Relaxed crystal structures

Ho2Ni5B4 (C2/m), relaxed in r2SCAN:
{"group": "C2/m", "cell": {"a": 9.722, "b": 4.947, "c": 6.657, "beta": 126.96}, "sites": [["Ho", "4i", 0.2765, 0, 0.8469], ["Ni", "2a", 0, 0, 0], ["Ni", "8j", 0.0707, 0.252, 0.3678], ["B", "4i", 0.2223, 0, 0.3444], ["B", "4i", 0.3964, 0, 0.3492]]}

Mg2Ni5B4 (C2/m), relaxed in r2SCAN:
{"group": "C2/m", "cell": {"a": 9.661, "b": 4.873, "c": 6.842, "beta": 134.96}, "sites": [["Mg", "4i", 0.2919, 0, 0.8585], ["Ni", "2a", 0, 0, 0], ["Ni", "8j", 0.0388, 0.2509, 0.3574], ["B", "4i", 0.2227, 0, 0.4029], ["B", "4i", 0.3413, 0, 0.3007]]}

Ca2Ni5B4 (C2/m), no spin, relaxed in r2SCAN:
{"group": "C2/m", "cell": {"a": 9.708, "b": 4.966, "c": 6.679, "beta": 125.44}, "sites": [["Ca", "4i", 0.2796, 0, 0.8657], ["Ni", "2a", 0, 0, 0], ["Ni", "8j", 0.0812, 0.2456, 0.3823], ["B", "4i", 0.2215, 0, 0.3293], ["B", "4i", 0.4042, 0, 0.3596]]}

NiRhB (C2/m), relaxed in r2SCAN:
{"group": "C2/m", "cell": {"a": 8.38, "b": 2.917, "c": 5.926, "beta": 124.45}, "sites": [["Ni", "4i", 0.1828, 0, 0.092], ["Rh", "4i", 0.4271, 0, 0.6509], ["B", "4i", 0.1353, 0, 0.6733]]}

NiRhB (Pnma), relaxed in r2SCAN:
{"group": "Pnma", "cell": {"a": 5.335, "b": 3.381, "c": 6.515}, "sites": [["Rh", "4c", 0.021, 0.25, 0.6717], ["Ni", "4c", 0.1388, 0.25, 0.0656], ["B", "4c", 0.7516, 0.25, 0.1169]]}

MgNi5B2 (Immm), relaxed in r2SCAN:
{"group": "Immm", "cell": {"a": 3.277, "b": 5.755, "c": 8.789}, "sites": [["Mg", "2a", 0, 0, 0], ["Ni", "2d", 0.5, 0, 0.5], ["Ni", "8l", 0, 0.2061, 0.3469], ["B", "4j", 0.5, 0, 0.2745]]}

Ni2B (Pnma), relaxed in r2SCAN:
{"group": "Pnma", "cell": {"a": 5.202, "b": 3.206, "c": 6.235}, "sites": [["Ni", "4c", 0.0266, 0.25, 0.6685], ["Ni", "4c", 0.1476, 0.25, 0.0654], ["B", "4c", 0.7542, 0.25, 0.1226]]}

Ni2CuB (Pnma), relaxed in r2SCAN:
{"group": "Pnma", "cell": {"a": 5.314, "b": 6.467, "c": 4.393}, "sites": [["Ni", "8d", 0.1747, 0.0595, 0.3444], ["Cu", "4c", 0.0275, 0.25, 0.8725], ["B", "4c", 0.8872, 0.25, 0.4218]]}
